Relaxed structures: P21/m Ir4Si5(001) on Fm-3m Cu(100)

3 cells of Ir4Si5(001) on 10 of Cu(100), with [010] along [001]; the film is strained by +0.9% and −1.2% in the plane and +0.2% along its normal. The learned potential PET-MAD placed the film on the substrate, for up to three pairs of terminations. DFT then relaxed up to 6 Å on each side of the interface, with the rest of the substrate held and the rest of the film rigid, and the same atoms of each slab alone.

The interface (70 Cu, 24 Ir and 30 Si atoms), relaxed in r2SCAN+rVV10:
124
Lattice="2.5239 2.5239 0 -12.6197 12.6197 0 0 0 38.4" pbc="T T F"
Cu 0 2.523 7.621
Cu 2.524 2.523 7.621
Cu -2.524 5.047 7.621
Cu 0 5.047 7.621
Cu -5.048 7.571 7.621
Cu -2.524 7.571 7.621
Cu -7.572 10.095 7.621
Cu -5.048 10.095 7.621
Cu -10.096 12.618 7.621
Cu -7.572 12.618 7.621
Cu 1.261 1.261 9.339
Cu -1.263 3.784 9.339
Cu 1.261 3.784 9.339
Cu -3.787 6.308 9.339
Cu -1.263 6.308 9.339
Cu -6.311 8.832 9.339
Cu -3.787 8.832 9.339
Cu -8.834 11.356 9.339
Cu -6.311 11.356 9.339
Cu -8.834 13.88 9.339
Cu 0.001 0.001 11.117
Cu -2.523 2.525 11.117
Cu 0.001 2.525 11.117
Cu -5.047 5.049 11.117
Cu -2.523 5.049 11.117
Cu -7.571 7.573 11.117
Cu -5.047 7.573 11.117
Cu -10.095 10.097 11.117
Cu -7.571 10.097 11.117
Cu -10.095 12.62 11.117
Cu -1.262 1.262 12.87
Cu 1.262 1.262 12.87
Cu -3.786 3.786 12.87
Cu -1.262 3.786 12.87
Cu -6.31 6.31 12.87
Cu -3.786 6.31 12.87
Cu -8.834 8.834 12.87
Cu -6.31 8.834 12.87
Cu -11.358 11.358 12.87
Cu -8.834 11.358 12.87
Cu -2.536 2.535 14.574
Cu 0.068 2.455 14.614
Cu -2.589 5.113 14.639
Cu -7.542 7.542 14.607
Cu -7.61 10.134 14.564
Cu -5.066 5.066 14.652
Cu -5.011 7.534 14.675
Cu -10.179 10.178 14.671
Cu -12.535 12.535 14.738
Cu -10.096 12.62 14.794
Cu -1.285 3.808 16.17
Cu -8.899 8.898 16.21
Cu -6.331 8.855 16.236
Cu 1.317 3.73 16.304
Cu -3.88 3.88 16.408
Cu -6.228 6.227 16.511
Cu -8.788 11.311 16.508
Cu -3.81 6.334 16.629
Cu -11.296 13.819 16.656
Cu -8.795 13.842 16.879
Cu -7.665 7.665 17.694
Cu -0.001 5.048 17.784
Cu -0.174 2.697 18.018
Cu -2.426 4.949 18.207
Cu -5.182 7.705 18.442
Cu -9.611 9.611 18.44
Cu 2.118 2.929 18.521
Cu -2.49 7.536 18.581
Cu -9.64 12.164 18.569
Cu -7.126 9.649 18.997
Si -11.638 11.638 19.638
Si -3.292 3.292 19.725
Si -7.286 7.286 19.79
Si 0.052 2.471 20.329
Si -4.16 6.683 20.35
Si -8.454 10.978 20.384
Ir -6.232 11.28 21.093
Ir 2.214 2.833 21.184
Ir -1.587 4.111 21.166
Ir -2.025 7.072 21.228
Ir -5.787 8.31 21.233
Ir -10.011 12.534 21.204
Si -1.885 1.885 22.165
Si -10.334 10.334 22.215
Si -6.095 6.095 22.259
Si -2.72 5.243 23.026
Si -6.945 9.468 23.01
Si -11.154 13.678 23.015
Ir -0.717 0.716 23.922
Ir -1.127 3.651 23.921
Ir -5.339 7.863 23.948
Ir -6.599 11.646 23.886
Ir -9.547 12.071 23.939
Ir -2.387 7.434 23.951
Si -0.782 5.829 24.827
Si -5.006 10.053 24.826
Si -11.737 11.736 24.824
Si 0.096 2.426 25.596
Si -4.11 6.633 25.596
Si -8.317 10.839 25.596
Ir -0.241 0.241 26.678
Ir -1.528 4.052 26.726
Ir -4.447 4.448 26.678
Ir -5.735 8.258 26.726
Ir -8.654 8.654 26.678
Ir -9.941 12.465 26.726
Si -1.839 1.842 27.292
Si -6.046 6.049 27.292
Si -10.252 10.255 27.292
Si -2.857 5.384 28.318
Si -7.064 9.591 28.318
Si -11.27 13.798 28.318
Si -0.959 3.488 29.057
Si -5.165 7.695 29.057
Si -9.372 11.901 29.057
Ir -1.125 1.133 29.408
Ir -5.332 5.34 29.408
Ir -9.538 9.546 29.408
Ir -2.267 4.798 30.478
Ir -6.474 9.004 30.478
Ir -10.681 13.211 30.478
Si -2.502 2.51 30.851
Si -6.709 6.716 30.851
Si -10.915 10.923 30.851

The strained slab of P21/m Ir4Si5(001) alone (24 Ir and 30 Si atoms), relaxed in r2SCAN+rVV10:
54
Lattice="2.5239 2.5239 0 -12.6197 12.6197 0 0 0 25.6" pbc="T T F"
Si -3.252 3.253 7.263
Si -7.459 7.46 7.262
Si -11.665 11.666 7.262
Si 0.013 2.511 8.06
Si -4.193 6.717 8.06
Si -8.4 10.924 8.06
Ir -0.343 0.342 8.722
Ir -1.594 4.119 8.686
Ir -4.549 4.549 8.722
Ir -5.801 8.326 8.686
Ir -8.756 8.756 8.722
Ir -10.007 12.532 8.686
Si -1.927 1.928 9.786
Si -6.134 6.135 9.786
Si -10.341 10.341 9.786
Si -2.748 5.272 10.542
Si -6.955 9.479 10.542
Si -11.162 13.685 10.542
Ir -0.729 0.729 11.471
Ir -1.155 3.679 11.473
Ir -4.936 4.936 11.471
Ir -5.362 7.886 11.473
Ir -9.142 9.143 11.471
Ir -9.569 12.092 11.473
Si -3.341 3.341 12.377
Si -7.548 7.548 12.377
Si -11.754 11.755 12.377
Si 0.075 2.449 13.142
Si -4.132 6.655 13.142
Si -8.338 10.862 13.142
Ir -0.262 0.264 14.223
Ir -4.469 4.47 14.223
Ir -8.675 8.677 14.223
Ir -1.549 4.074 14.272
Ir -5.756 8.281 14.272
Ir -9.963 12.487 14.272
Si -1.86 1.865 14.837
Si -6.067 6.071 14.837
Si -10.274 10.278 14.837
Si -2.878 5.407 15.864
Si -7.085 9.613 15.864
Si -11.292 13.82 15.864
Si -0.98 3.511 16.603
Si -5.187 7.717 16.603
Si -9.393 11.924 16.603
Ir -1.147 1.155 16.954
Ir -5.353 5.362 16.954
Ir -9.56 9.569 16.954
Ir -2.289 4.82 18.023
Ir -6.495 9.026 18.023
Ir -10.702 13.233 18.023
Si -2.523 2.532 18.396
Si -6.73 6.739 18.396
Si -10.937 10.945 18.396

The interface (70 Cu, 24 Ir and 30 Si atoms), relaxed in r2SCAN+rVV10:
124
Lattice="2.5239 2.5239 0 -12.6197 12.6197 0 0 0 38.4" pbc="T T F"
Cu 0 2.523 7.511
Cu 2.524 2.523 7.511
Cu -2.524 5.047 7.511
Cu 0 5.047 7.511
Cu -5.048 7.571 7.511
Cu -2.524 7.571 7.511
Cu -7.572 10.095 7.511
Cu -5.048 10.095 7.511
Cu -10.096 12.618 7.511
Cu -7.572 12.618 7.511
Cu 1.261 1.261 9.229
Cu -1.263 3.784 9.229
Cu 1.261 3.784 9.229
Cu -3.787 6.308 9.229
Cu -1.263 6.308 9.229
Cu -6.311 8.832 9.229
Cu -3.787 8.832 9.229
Cu -8.834 11.356 9.229
Cu -6.311 11.356 9.229
Cu -8.834 13.88 9.229
Cu 0.001 0.001 11.007
Cu -2.523 2.525 11.007
Cu 0.001 2.525 11.007
Cu -5.047 5.049 11.007
Cu -2.523 5.049 11.007
Cu -7.571 7.573 11.007
Cu -5.047 7.573 11.007
Cu -10.095 10.097 11.007
Cu -7.571 10.097 11.007
Cu -10.095 12.62 11.007
Cu -1.262 1.262 12.761
Cu 1.262 1.262 12.761
Cu -3.786 3.786 12.761
Cu -1.262 3.786 12.761
Cu -6.31 6.31 12.761
Cu -3.786 6.31 12.761
Cu -8.834 8.834 12.761
Cu -6.31 8.834 12.761
Cu -11.358 11.358 12.761
Cu -8.834 11.358 12.761
Cu -2.514 5.077 14.55
Cu -5.047 7.538 14.526
Cu -7.593 10.087 14.475
Cu -5.059 10.07 14.478
Cu -12.605 12.617 14.539
Cu -10.109 12.614 14.547
Cu -7.606 12.611 14.521
Cu -2.484 2.57 14.554
Cu 0.048 2.554 14.566
Cu -2.524 7.561 14.561
Cu -6.383 8.829 16.213
Cu -6.323 11.303 16.223
Cu -1.128 1.296 16.325
Cu -1.196 3.912 16.295
Cu -3.851 8.818 16.265
Cu -8.842 11.271 16.259
Cu -8.86 13.858 16.331
Cu -3.783 3.86 16.388
Cu -3.792 6.292 16.38
Cu -11.307 13.856 16.387
Cu -5.244 7.622 17.932
Cu 0.206 2.64 18.029
Cu -2.363 2.713 17.958
Cu -7.536 12.401 17.979
Cu -10.078 12.471 18.047
Cu -7.594 9.975 18.117
Cu -5.223 10.12 18.074
Cu -2.616 7.588 18.151
Cu -2.537 5.204 18.424
Cu -12.539 12.561 18.438
Si -0.734 4.208 19.75
Si -4.235 8.861 19.718
Si -8.731 13.332 19.764
Ir -0.958 1.881 20.107
Ir -4.441 6.572 20.116
Ir -8.914 10.992 20.054
Ir -5.753 10.254 21.028
Ir -1.96 5.712 21.147
Ir -10.128 14.577 21.208
Si -5.947 7.914 21.506
Si -2.126 3.382 21.581
Si -10.268 12.19 21.601
Si -8.459 10.273 22.248
Si -0.124 1.774 22.319
Si -4.271 5.999 22.358
Si -5.253 9.609 23.242
Si -1.173 5.244 23.317
Si -9.465 13.78 23.332
Ir 1.491 2.688 23.927
Ir -1.471 3.048 23.906
Ir -2.671 6.942 23.919
Ir -5.58 7.392 23.873
Ir -6.868 11.167 23.876
Ir -9.786 11.568 23.898
Si -3.008 4.732 25.028
Si -7.215 8.939 25.028
Si -11.421 13.146 25.028
Si 0.415 3.814 25.774
Si -3.791 8.021 25.774
Si -7.998 12.228 25.774
Ir 2.013 2.221 26.674
Ir -1.773 3.482 26.679
Ir -2.193 6.428 26.674
Ir -5.979 7.689 26.679
Ir -6.4 10.634 26.674
Ir -10.186 11.896 26.679
Si -0.177 1.889 27.612
Si -4.384 6.096 27.612
Si -8.59 10.302 27.612
Si -0.985 5.218 28.38
Si -5.192 9.425 28.38
Si -9.398 13.631 28.38
Ir 1.609 2.622 29.416
Ir -2.597 6.829 29.416
Ir -6.804 11.035 29.416
Ir -1.33 3.039 29.468
Ir -5.537 7.246 29.468
Ir -9.743 11.452 29.468
Si -2.939 4.649 30.077
Si -7.146 8.855 30.077
Si -11.352 13.062 30.077
Si 0.35 3.881 30.956
Si -3.856 8.088 30.956
Si -8.063 12.295 30.956

The strained slab of P21/m Ir4Si5(001) alone (24 Ir and 30 Si atoms), relaxed in r2SCAN+rVV10:
54
Lattice="2.5239 2.5239 0 -12.6197 12.6197 0 0 0 25.6" pbc="T T F"
Si -0.412 4.668 7.176
Si -4.618 8.874 7.176
Si -8.825 13.081 7.176
Ir -0.658 2.39 7.544
Ir -4.864 6.596 7.544
Ir -9.071 10.803 7.544
Ir -1.77 6.026 8.666
Ir -5.976 10.232 8.666
Ir -10.183 14.439 8.666
Si -1.941 3.673 8.995
Si -6.148 7.88 8.995
Si -10.354 12.086 8.995
Si -0.034 1.767 9.706
Si -4.241 5.974 9.706
Si -8.447 10.18 9.706
Si -1.06 5.316 10.766
Si -5.267 9.523 10.766
Si -9.473 13.73 10.766
Ir -1.373 3.105 11.314
Ir -5.58 7.312 11.314
Ir -9.786 11.518 11.314
Ir 1.547 2.71 11.364
Ir -2.66 6.917 11.364
Ir -6.866 11.123 11.364
Si -2.993 4.729 12.464
Si -7.2 8.935 12.464
Si -11.406 13.142 12.464
Si 0.431 3.811 13.211
Si -3.776 8.017 13.211
Si -7.983 12.224 13.211
Ir 2.028 2.217 14.111
Ir -1.758 3.478 14.115
Ir -2.179 6.424 14.111
Ir -5.965 7.685 14.115
Ir -6.385 10.63 14.111
Ir -10.171 11.892 14.115
Si -0.162 1.885 15.048
Si -4.369 6.092 15.048
Si -8.575 10.298 15.048
Si -0.97 5.214 15.817
Si -5.177 9.421 15.817
Si -9.383 13.627 15.817
Ir 1.624 2.618 16.853
Ir -1.315 3.035 16.904
Ir -2.582 6.825 16.853
Ir -5.522 7.242 16.904
Ir -6.789 11.031 16.853
Ir -9.728 11.448 16.904
Si -2.924 4.645 17.513
Si -7.131 8.851 17.513
Si -11.337 13.058 17.513
Si 0.365 3.877 18.392
Si -3.841 8.084 18.392
Si -8.048 12.291 18.392

The interface (70 Cu, 24 Ir and 30 Si atoms), relaxed in r2SCAN+rVV10:
124
Lattice="2.5239 2.5239 0 -12.6197 12.6197 0 0 0 38.4" pbc="T T F"
Cu 0 2.523 7.695
Cu 2.524 2.523 7.695
Cu -2.524 5.047 7.695
Cu 0 5.047 7.695
Cu -5.048 7.571 7.695
Cu -2.524 7.571 7.695
Cu -7.572 10.095 7.695
Cu -5.048 10.095 7.695
Cu -10.096 12.618 7.695
Cu -7.572 12.618 7.695
Cu 1.261 1.261 9.413
Cu -1.263 3.784 9.413
Cu 1.261 3.784 9.413
Cu -3.787 6.308 9.413
Cu -1.263 6.308 9.413
Cu -6.311 8.832 9.413
Cu -3.787 8.832 9.413
Cu -8.834 11.356 9.413
Cu -6.311 11.356 9.413
Cu -8.834 13.88 9.413
Cu 0.001 0.001 11.19
Cu -2.523 2.525 11.19
Cu 0.001 2.525 11.19
Cu -5.047 5.049 11.19
Cu -2.523 5.049 11.19
Cu -7.571 7.573 11.19
Cu -5.047 7.573 11.19
Cu -10.095 10.097 11.19
Cu -7.571 10.097 11.19
Cu -10.095 12.62 11.19
Cu -1.262 1.262 12.944
Cu 1.262 1.262 12.944
Cu -3.786 3.786 12.944
Cu -1.262 3.786 12.944
Cu -6.31 6.31 12.944
Cu -3.786 6.31 12.944
Cu -8.834 8.834 12.944
Cu -6.31 8.834 12.944
Cu -11.358 11.358 12.944
Cu -8.834 11.358 12.944
Cu -0.003 0.003 14.68
Cu -0.029 2.554 14.736
Cu -5.023 5.023 14.728
Cu -7.604 7.605 14.68
Cu -5.053 7.577 14.692
Cu -10.073 10.074 14.726
Cu -7.595 10.119 14.706
Cu -10.069 12.593 14.683
Cu -2.54 2.54 14.774
Cu -2.503 5.027 14.759
Cu -6.356 6.356 16.346
Cu -6.407 8.932 16.448
Cu -11.333 11.334 16.426
Cu -11.319 13.844 16.385
Cu -1.259 1.26 16.481
Cu -3.75 6.274 16.496
Cu -8.805 11.33 16.518
Cu -3.793 3.794 16.615
Cu -1.283 3.808 16.647
Cu -8.816 8.817 16.566
Cu -5.15 7.674 17.89
Cu 0.182 2.343 18.173
Cu -5.18 5.18 18.229
Cu -10.12 10.122 18.229
Cu -12.514 12.515 18.227
Cu -10.121 12.646 18.198
Cu -2.547 2.549 18.36
Cu -7.518 10.043 18.429
Cu -2.622 5.144 18.69
Cu -7.509 7.51 18.686
Si -0.811 0.815 20.119
Ir -8.947 11.474 20.118
Ir -0.815 3.343 20.154
Ir -4.628 7.16 20.169
Si -8.917 8.92 20.186
Si -4.738 4.746 20.427
Si -7.042 7.048 21.039
Si -11.241 11.245 21.021
Si -2.946 2.95 21.125
Si 0.274 2.255 21.99
Si -8.071 10.6 22.082
Si -3.868 6.398 22.22
Ir -0.006 0.01 22.446
Ir -8.377 8.381 22.604
Ir -4.185 4.191 22.727
Ir -1.284 3.813 22.84
Ir -5.471 8 22.768
Ir -9.678 12.207 22.767
Si -1.59 1.595 23.789
Si -5.829 5.835 23.842
Si -10.004 10.009 23.788
Si -10.812 13.339 24.548
Si -2.389 4.917 24.631
Si -6.605 9.132 24.567
Ir -0.371 0.374 25.458
Ir -0.795 3.325 25.494
Ir -4.578 4.58 25.458
Ir -5.001 7.532 25.494
Ir -8.784 8.787 25.458
Ir -9.208 11.739 25.494
Si -2.989 2.996 26.395
Si -7.196 7.203 26.395
Si -11.402 11.409 26.395
Si 0.442 2.089 27.173
Si -3.764 6.296 27.173
Si -7.971 10.502 27.173
Ir -1.208 3.741 28.247
Ir -4.109 4.117 28.207
Ir -5.415 7.948 28.247
Ir -8.315 8.324 28.207
Ir -9.621 12.154 28.247
Ir -12.522 12.53 28.207
Si -1.532 1.544 28.815
Si -5.739 5.75 28.815
Si -9.945 9.957 28.815
Si -2.454 4.99 29.991
Si -6.66 9.197 29.991
Si -10.867 13.403 29.991
Si -0.632 3.172 30.699
Si -4.839 7.379 30.699
Si -9.045 11.585 30.699
Ir -0.776 0.794 30.77
Ir -4.983 5 30.77
Ir -9.19 9.207 30.77

The strained slab of P21/m Ir4Si5(001) alone (24 Ir and 30 Si atoms), relaxed in r2SCAN+rVV10:
54
Lattice="2.5239 2.5239 0 -12.6197 12.6197 0 0 0 24" pbc="T T F"
Ir -0.509 3.038 6.702
Ir -4.716 7.245 6.702
Ir -8.922 11.451 6.702
Si -0.688 0.693 6.83
Si -4.895 4.9 6.83
Si -9.102 9.107 6.83
Si -2.894 2.9 7.541
Si -7.101 7.106 7.541
Si -11.308 11.313 7.541
Si 0.302 2.227 8.657
Si -3.905 6.434 8.657
Si -8.111 10.641 8.657
Ir -0.002 0.007 9.145
Ir -4.208 4.214 9.145
Ir -8.415 8.421 9.145
Ir -1.305 3.835 9.313
Ir -5.512 8.041 9.313
Ir -9.719 12.248 9.313
Si -1.628 1.633 10.335
Si -5.834 5.84 10.335
Si -10.041 10.046 10.335
Si -2.411 4.938 11.109
Si -6.617 9.145 11.109
Si -10.824 13.351 11.109
Ir -0.387 0.389 11.982
Ir -0.81 3.34 12.018
Ir -4.593 4.595 11.982
Ir -5.017 7.547 12.018
Ir -8.8 8.802 11.982
Ir -9.223 11.754 12.018
Si -3.005 3.011 12.918
Si -7.212 7.218 12.918
Si -11.418 11.424 12.918
Si 0.427 2.104 13.697
Si -3.78 6.311 13.697
Si -7.986 10.517 13.697
Ir -4.124 4.132 14.731
Ir -8.331 8.339 14.731
Ir -12.537 12.545 14.731
Ir -1.224 3.756 14.771
Ir -5.43 7.963 14.771
Ir -9.637 12.169 14.771
Si -1.548 1.559 15.339
Si -5.754 5.765 15.339
Si -9.961 9.972 15.339
Si -2.469 5.005 16.515
Si -6.676 9.212 16.515
Si -10.883 13.418 16.515
Si -0.648 3.187 17.223
Si -4.854 7.394 17.223
Si -9.061 11.6 17.223
Ir -0.792 0.809 17.294
Ir -4.998 5.015 17.294
Ir -9.205 9.222 17.294
